Relaxed surfaces of HfZr5N6 (P63/mcm)

Miller indices refer to the conventional cell with roughly a = 5.5 Å, c = 10.7 Å. A slab's termination, or an adsorbate's site, needn't be the most stable one. Unless it was free, the lattice is the bulk crystal's, which may come from another functional.

A (11-20) slab (8 Hf, 48 N and 40 Zr atoms), relaxed in PBEsol:
96
Lattice="9.5553 0 0 0 10.6872 0 0 0 26.9677" pbc="T T F"
Zr 0 2.672 7.742
Zr 3.184 2.672 7.743
Zr 6.371 2.672 7.743
N 1.573 1.26 8.435
N 4.778 1.266 8.415
N 7.982 1.26 8.435
N 1.573 4.083 8.435
N 4.778 4.078 8.415
N 7.982 4.083 8.435
Hf 0 0.09 9.447
Zr 3.183 0.086 9.425
Zr 6.372 0.086 9.425
Hf 0 5.253 9.447
Zr 3.183 5.258 9.425
Zr 6.372 5.258 9.425
N 1.574 6.584 10.23
N 7.981 6.584 10.23
N 1.574 9.447 10.23
N 7.981 9.447 10.23
Zr 1.598 2.672 10.323
Zr 4.778 2.672 10.316
Zr 7.957 2.672 10.323
N 4.778 6.585 10.262
N 4.778 9.446 10.262
Zr 0 8.015 11.073
Zr 3.178 8.015 11.067
Zr 6.377 8.015 11.067
N 0 1.271 11.186
N 3.203 1.269 11.21
N 6.352 1.269 11.21
N 0 4.073 11.186
N 3.203 4.074 11.21
N 6.352 4.074 11.21
Zr 1.593 5.368 12.135
Hf 4.778 5.371 12.129
Zr 7.962 5.368 12.135
Zr 1.593 10.663 12.135
Hf 4.778 10.66 12.129
Zr 7.962 10.663 12.135
N 0 6.643 13.02
N 3.205 6.645 12.981
N 6.351 6.645 12.981
N 0 9.388 13.02
N 3.205 9.386 12.981
N 6.351 9.386 12.981
Zr 0 2.672 13.063
Zr 3.18 2.672 13.07
Zr 6.376 2.672 13.07
N 4.778 1.3 13.947
N 4.778 4.044 13.947
Zr 1.598 8.015 13.898
Zr 4.778 8.015 13.905
Zr 7.957 8.015 13.898
N 1.573 1.302 13.987
N 7.982 1.302 13.987
N 1.573 4.042 13.987
N 7.982 4.042 13.987
Hf 0 0.027 14.839
Zr 3.184 0.025 14.832
Zr 6.371 0.025 14.832
Hf 0 5.316 14.839
Zr 3.184 5.319 14.832
Zr 6.371 5.319 14.832
N 1.574 6.613 15.757
N 4.778 6.614 15.782
N 7.981 6.613 15.757
N 1.574 9.418 15.757
N 4.778 9.417 15.782
N 7.981 9.418 15.757
Zr 1.6 2.672 15.901
Zr 4.778 2.672 15.895
Zr 7.956 2.672 15.901
Zr 3.18 8.015 16.644
Zr 6.376 8.015 16.644
N 0 1.241 16.706
N 3.204 1.241 16.738
N 6.352 1.241 16.738
N 0 4.102 16.706
N 3.204 4.103 16.738
N 6.352 4.103 16.738
Zr 0 8.015 16.652
Zr 1.594 5.43 17.543
Hf 4.778 5.434 17.52
Zr 7.961 5.43 17.543
Zr 1.594 10.601 17.543
Hf 4.778 10.597 17.52
Zr 7.961 10.601 17.543
N 3.205 6.604 18.533
N 6.351 6.604 18.533
N 3.205 9.427 18.533
N 6.351 9.427 18.533
N 0 6.609 18.553
N 0 9.422 18.553
Zr 1.594 8.015 19.225
Zr 4.778 8.015 19.225
Zr 7.962 8.015 19.225

A (21-30) slab (12 Hf, 72 N and 60 Zr atoms), relaxed in PBEsol:
144
Lattice="10.6872 0 0 0 14.5959 0 0 0 27.6549" pbc="T T F"
Zr 2.672 0.855 7.745
N 1.194 2.317 8.215
N 4.15 2.317 8.215
Zr 2.672 12.255 8.332
N 1.274 13.931 8.723
N 4.07 13.931 8.723
Zr 0.011 4.05 8.857
Zr 5.332 4.05 8.857
Zr 2.672 9.107 8.919
N 1.267 10.807 9.273
N 4.076 10.807 9.273
N 6.589 5.737 9.407
N 9.442 5.737 9.407
Hf 0.085 1.01 9.463
Hf 5.258 1.01 9.463
Zr 2.672 6.035 9.517
N 6.569 2.738 9.904
N 9.462 2.738 9.904
Zr 2.672 2.813 9.898
Zr 8.015 7.256 9.869
N 1.278 7.702 9.907
N 4.065 7.702 9.907
Zr 0.077 12.534 10.004
Zr 5.267 12.534 10.004
Zr 8.015 4.41 10.506
N 1.282 4.544 10.514
N 4.061 4.544 10.514
Zr 0.071 9.44 10.512
Zr 5.272 9.44 10.512
N 6.599 14.23 10.495
N 9.432 14.23 10.495
Zr 2.672 14.269 10.578
Hf 0.026 6.302 11.038
Hf 5.317 6.302 11.038
N 1.28 1.392 11.138
N 4.063 1.392 11.138
Zr 8.015 1.351 11.065
N 6.574 11.167 11.122
N 9.457 11.167 11.122
Zr 2.672 11.141 11.157
N 6.633 7.958 11.618
N 9.398 7.958 11.618
Zr 8.015 12.849 11.613
N 1.268 12.852 11.747
N 4.076 12.852 11.747
Zr 0.006 3.154 11.772
Zr 5.337 3.154 11.772
Zr 2.672 8.02 11.792
Zr 8.015 9.73 12.142
N 6.606 4.861 12.322
N 9.425 4.861 12.322
N 1.258 9.754 12.317
N 4.086 9.754 12.317
Zr 5.374 0.008 12.372
Zr 10.657 0.008 12.372
Zr 2.672 4.858 12.361
N 6.638 1.729 12.945
N 9.393 1.729 12.945
N 1.279 6.614 12.936
N 4.065 6.614 12.936
Zr 8.015 6.563 12.867
Zr 2.672 1.747 12.968
Hf 5.365 11.456 12.951
Hf 10.666 11.456 12.951
Zr 8.015 3.442 13.509
Zr 5.382 8.321 13.5
Zr 10.649 8.321 13.5
Zr 2.672 13.228 13.549
N 6.643 13.174 13.491
N 9.388 13.174 13.491
N 1.307 3.476 13.605
N 4.037 3.476 13.605
Zr 8.015 0.325 14.105
Zr 2.672 10.111 14.146
N 6.651 10.078 14.05
N 9.38 10.078 14.05
N 1.3 0.379 14.164
N 4.044 0.379 14.164
Zr 0.038 5.232 14.155
Zr 5.305 5.232 14.155
Hf 0.021 2.097 14.704
Hf 5.323 2.097 14.704
N 6.623 6.94 14.719
N 9.408 6.94 14.719
N 1.294 11.824 14.71
N 4.049 11.824 14.71
Zr 8.015 11.807 14.687
Zr 2.672 6.99 14.788
N 6.601 3.799 15.338
N 9.43 3.799 15.338
N 1.263 8.693 15.332
N 4.081 8.693 15.332
Zr 8.015 8.695 15.294
Zr 0.031 13.545 15.283
Zr 5.313 13.545 15.283
Zr 2.672 3.823 15.513
N 6.611 0.701 15.908
N 9.419 0.701 15.908
Zr 8.015 5.533 15.863
Zr 5.35 10.4 15.883
Zr 10.681 10.4 15.883
Zr 2.672 0.704 16.042
N 1.289 5.595 16.037
N 4.055 5.595 16.037
N 1.231 2.387 16.533
N 4.113 2.387 16.533
Zr 8.015 2.412 16.498
N 6.624 12.161 16.516
N 9.407 12.161 16.516
Hf 5.37 7.251 16.616
Hf 10.661 7.251 16.616
Zr 2.672 12.202 16.59
Zr 5.415 4.113 17.143
Zr 10.616 4.113 17.143
N 6.626 9.01 17.141
N 9.405 9.01 17.141
Zr 2.672 9.143 17.148
Zr 8.015 13.88 17.077
N 1.256 13.92 17.16
N 4.088 13.92 17.16
Zr 5.42 1.019 17.651
Zr 10.61 1.019 17.651
N 6.622 5.851 17.747
N 9.409 5.851 17.747
Zr 2.672 6.297 17.786
Zr 8.015 10.741 17.757
N 1.225 10.815 17.751
N 4.119 10.815 17.751
Zr 8.015 7.518 18.138
N 1.245 7.817 18.247
N 4.098 7.817 18.247
Hf 5.429 12.544 18.192
Hf 10.602 12.544 18.192
N 6.611 2.746 18.382
N 9.42 2.746 18.382
Zr 8.015 4.447 18.736
Zr 5.355 9.504 18.798
Zr 10.676 9.504 18.798
N 6.617 14.218 18.932
N 9.413 14.218 18.932
Zr 8.015 1.298 19.323
N 6.538 11.236 19.44
N 9.493 11.236 19.44
Zr 8.015 12.698 19.91

A (11-21) slab (8 Hf, 48 N and 40 Zr atoms), relaxed in PBEsol with the first 40 atoms held:
96
Lattice="9.5553 0 0 4.7776 11.0374 0 0 0 26.6667" pbc="T T F"
N 4.778 4.794 11.184
Zr 6.37 8.969 11.291
Hf 9.555 8.969 11.291
Zr 12.74 8.969 11.291
N 3.203 2.1 11.428
N 6.353 2.1 11.428
N 9.555 2.108 11.398
N 4.778 7.501 11.882
N 7.98 7.509 11.853
N 11.13 7.509 11.853
Zr 3.179 5.924 12.4
Zr 6.377 5.924 12.4
Zr 9.555 5.921 12.411
Zr 1.593 3.106 12.626
Hf 4.778 3.106 12.626
Zr 7.963 3.106 12.626
Zr 9.555 0.291 12.842
Zr 3.179 0.288 12.852
Zr 6.377 0.288 12.852
N 6.353 9.74 13.399
N 9.555 9.748 13.37
N 12.758 9.74 13.399
N 3.203 4.112 13.825
N 6.353 4.112 13.825
N 9.555 4.104 13.854
Hf 4.778 8.28 13.962
Zr 7.963 8.28 13.962
Zr 11.148 8.28 13.962
N 1.575 1.411 14.098
N 4.778 1.418 14.069
N 7.98 1.411 14.098
N 3.203 6.82 14.524
N 6.353 6.82 14.524
N 9.555 6.812 14.553
Zr 4.778 5.232 15.082
Zr 7.956 5.234 15.071
Zr 11.154 5.234 15.071
Zr 3.185 2.417 15.297
Zr 6.37 2.417 15.297
Hf 9.555 2.417 15.297
Zr 3.187 1.602 7.708
Zr 6.368 1.602 7.708
Zr 9.555 1.597 7.709
N 1.567 0.062 8.016
N 4.778 0.069 8.008
N 7.989 0.062 8.016
N 1.593 2.769 8.723
N 4.778 2.782 8.697
N 7.962 2.769 8.723
Hf 4.778 9.695 8.713
Zr 7.951 9.718 8.699
Zr 11.159 9.718 8.699
N 9.555 5.623 8.792
N 6.353 8.184 9.109
N 12.758 8.184 9.109
N 9.555 8.319 9.221
Zr 8.016 6.673 9.728
Zr 11.094 6.673 9.728
Hf 9.555 3.887 9.804
Zr 4.778 6.741 9.808
Zr 3.201 3.755 9.911
Zr 6.354 3.755 9.911
Zr 1.591 0.99 10.21
Zr 4.778 0.98 10.2
Zr 7.964 0.99 10.21
N 4.778 10.438 10.683
N 7.983 10.434 10.717
N 11.128 10.434 10.717
N 7.978 4.806 11.148
N 11.133 4.806 11.148
Zr 6.367 10.624 15.619
Zr 9.555 10.634 15.618
Zr 12.744 10.624 15.619
N 4.778 9.013 16.06
N 7.977 9.018 16.096
N 11.133 9.018 16.096
N 1.577 3.446 16.502
N 7.978 3.446 16.502
N 4.778 3.451 16.543
Hf 9.555 7.542 16.53
Zr 6.368 7.524 16.558
Zr 12.743 7.524 16.558
N 9.555 0.745 16.773
N 3.166 0.76 16.816
N 6.39 0.76 16.816
N 4.778 6.14 17.292
N 7.977 6.17 17.27
N 11.134 6.17 17.27
Zr 9.555 4.647 17.557
Zr 3.161 4.58 17.68
Zr 6.394 4.58 17.68
Zr 1.665 1.841 17.933
Zr 7.89 1.841 17.933
Hf 4.778 1.94 17.973
N 3.157 2.853 18.904
N 6.398 2.853 18.904

A (11-22) slab (10 Hf, 60 N and 50 Zr atoms), relaxed in PBEsol:
120
Lattice="9.5553 0 0 0 12.0271 0 0 0 27.5886" pbc="T T F"
N 1.662 3.83 7.712
N 7.893 3.83 7.712
N 0 6.758 8.134
N 0 0.313 8.614
N 3.205 0.3 8.623
N 6.351 0.3 8.623
Zr 1.593 1.962 8.584
Zr 7.962 1.962 8.584
Hf 0 4.784 8.614
Zr 4.778 1.823 8.68
Zr 3.138 4.723 8.811
Zr 6.418 4.723 8.811
N 3.206 9.235 9.045
N 6.349 9.235 9.045
Zr 1.596 10.83 8.992
Hf 4.778 10.776 9.01
Zr 7.959 10.83 8.992
N 0 9.327 9.179
Zr 1.524 7.595 9.276
Zr 8.031 7.595 9.276
Zr 4.778 7.629 9.356
N 0 2.776 9.933
N 3.204 2.79 9.952
N 6.351 2.79 9.952
N 1.586 5.455 10.234
N 7.97 5.455 10.234
N 4.778 5.485 10.296
Zr 0 0.69 10.969
Zr 3.187 0.698 10.984
Zr 6.368 0.698 10.984
N 1.579 11.049 11.114
N 4.778 11.039 11.088
N 7.977 11.049 11.114
Zr 1.581 3.509 11.312
Hf 4.778 3.541 11.319
Zr 7.974 3.509 11.312
Zr 3.169 9.453 11.348
Zr 6.386 9.453 11.348
Hf 0 9.483 11.369
N 1.567 7.94 11.547
N 7.989 7.94 11.547
N 4.778 7.917 11.595
Zr 0 6.266 11.745
Zr 3.184 6.28 11.716
Zr 6.371 6.28 11.716
N 1.574 1.5 12.42
N 4.778 1.508 12.398
N 7.981 1.5 12.42
N 3.198 4.202 12.734
N 6.358 4.202 12.734
N 0 4.191 12.773
Zr 1.601 11.434 13.392
Zr 4.778 11.435 13.389
Zr 7.954 11.434 13.392
N 0 9.79 13.558
N 3.205 9.782 13.584
N 6.35 9.782 13.584
Hf 0 2.218 13.794
Zr 3.191 2.218 13.794
Zr 6.364 2.218 13.794
Zr 1.594 8.231 13.794
Hf 4.778 8.231 13.794
Zr 7.961 8.231 13.794
N 0 6.673 14.03
N 3.205 6.681 14.005
N 6.35 6.681 14.005
Zr 1.601 5.028 14.196
Zr 4.778 5.028 14.2
Zr 7.954 5.028 14.196
N 0 0.245 14.816
N 3.198 0.234 14.854
N 6.358 0.234 14.854
N 1.574 2.936 15.169
N 4.778 2.927 15.191
N 7.981 2.936 15.169
Zr 0 10.197 15.844
Zr 3.184 10.182 15.873
Zr 6.371 10.182 15.873
N 1.567 8.522 16.042
N 4.778 8.545 15.994
N 7.989 8.522 16.042
Hf 0 6.979 16.22
Zr 3.169 7.009 16.241
Zr 6.386 7.009 16.241
Zr 1.581 0.926 16.276
Hf 4.778 0.894 16.269
Zr 7.974 0.926 16.276
N 1.579 5.414 16.475
N 4.778 5.424 16.5
N 7.977 5.414 16.475
Zr 0 3.746 16.62
Zr 3.187 3.738 16.604
Zr 6.368 3.738 16.604
N 4.778 10.978 17.293
N 1.586 11.008 17.355
N 7.97 11.008 17.355
N 3.204 1.646 17.637
N 6.351 1.646 17.637
N 0 1.659 17.655
Zr 4.778 8.834 18.233
Zr 1.524 8.868 18.312
Zr 8.031 8.868 18.312
N 0 7.136 18.41
N 3.206 7.228 18.544
N 6.349 7.228 18.544
Zr 1.596 5.633 18.596
Zr 7.959 5.633 18.596
Hf 4.778 5.686 18.578
Zr 3.138 11.74 18.778
Zr 6.418 11.74 18.778
Zr 4.778 2.612 18.908
Zr 1.593 2.474 19.005
Zr 7.962 2.474 19.005
N 0 4.122 18.975
N 3.205 4.135 18.966
N 6.351 4.135 18.966
Hf 0 11.679 18.975
N 0 9.705 19.455
N 1.662 0.605 19.877
N 7.893 0.605 19.877
